Relaxed crystal structures

BaLa3Sc4O11(OH) (Pm), relaxed in HSE06:
{"group": "Pm", "cell": {"a": 5.727, "b": 8.205, "c": 5.82, "beta": 90.96}, "sites": [["Ba", "1a", 0.0014, 0, 0.0037], ["La", "1a", 0.4798, 0, 0.474], ["La", "1b", 0.5174, 0.5, 0.5559], ["La", "1b", 0.983, 0.5, 0.0733], ["Sc", "2c", 0.005, 0.2505, 0.5311], ["Sc", "2c", 0.4949, 0.2678, 0.0249], ["O", "1a", 0.5554, 0, 0.0415], ["O", "1a", 0.8925, 0, 0.5255], ["O", "1b", 0.1027, 0.5, 0.5035], ["O", "1b", 0.3907, 0.5, 0.9824], ["O", "2c", 0.2325, 0.2145, 0.2524], ["O", "2c", 0.3013, 0.1898, 0.7348], ["O", "2c", 0.7227, 0.3094, 0.3029], ["O", "2c", 0.7835, 0.3119, 0.8094], ["H", "1a", 0.4416, 0, 0.916]]}

LaScTe3 (Pnma), relaxed in HSE06:
{"group": "Pnma", "cell": {"a": 9.058, "b": 4.386, "c": 15.205}, "sites": [["La", "4c", 0.0909, 0.25, 0.1716], ["Sc", "4c", 0.3445, 0.25, 0.9497], ["Te", "4c", 0.1892, 0.25, 0.7867], ["Te", "4c", 0.3457, 0.25, 0.5104], ["Te", "4c", 0.4751, 0.25, 0.1191]]}

LaScSe3 (Pnma), relaxed in HSE06:
{"group": "Pnma", "cell": {"a": 8.501, "b": 4.029, "c": 14.526}, "sites": [["La", "4c", 0.1241, 0.25, 0.189], ["Sc", "4c", 0.3264, 0.25, 0.9546], ["Se", "4c", 0.1654, 0.25, 0.7955], ["Se", "4c", 0.3383, 0.25, 0.5345], ["Se", "4c", 0.4951, 0.25, 0.1124]]}

LaSc3Se6 (P21/m), relaxed in HSE06:
{"group": "P2_1/m", "cell": {"a": 11.229, "b": 3.992, "c": 11.428, "beta": 109.55}, "sites": [["La", "2e", 0.0531, 0.25, 0.2013], ["Sc", "2e", 0.1599, 0.25, 0.5905], ["Sc", "2e", 0.4475, 0.25, 0.3369], ["Sc", "2e", 0.679, 0.25, 0.9975], ["Se", "2e", 0.1267, 0.25, 0.9664], ["Se", "2e", 0.3897, 0.25, 0.5553], ["Se", "2e", 0.4772, 0.25, 0.1129], ["Se", "2e", 0.7234, 0.25, 0.7674], ["Se", "2e", 0.7959, 0.25, 0.2509], ["Se", "2e", 0.9181, 0.25, 0.5851]]}

NaLaScNbO6 (C2/m), relaxed in HSE06:
{"group": "C2/m", "cell": {"a": 7.911, "b": 7.994, "c": 8.015, "beta": 90.13}, "sites": [["Na", "4g", 0, 0.2464, 0], ["La", "4h", 0, 0.2451, 0.5], ["Sc", "4i", 0.2519, 0, 0.755], ["Nb", "4i", 0.2488, 0, 0.236], ["O", "4i", 0.0085, 0, 0.2044], ["O", "4i", 0.1884, 0, 0.4985], ["O", "4i", 0.3058, 0, 0.0097], ["O", "4i", 0.4934, 0, 0.316], ["O", "8j", 0.2513, 0.2427, 0.2766]]}
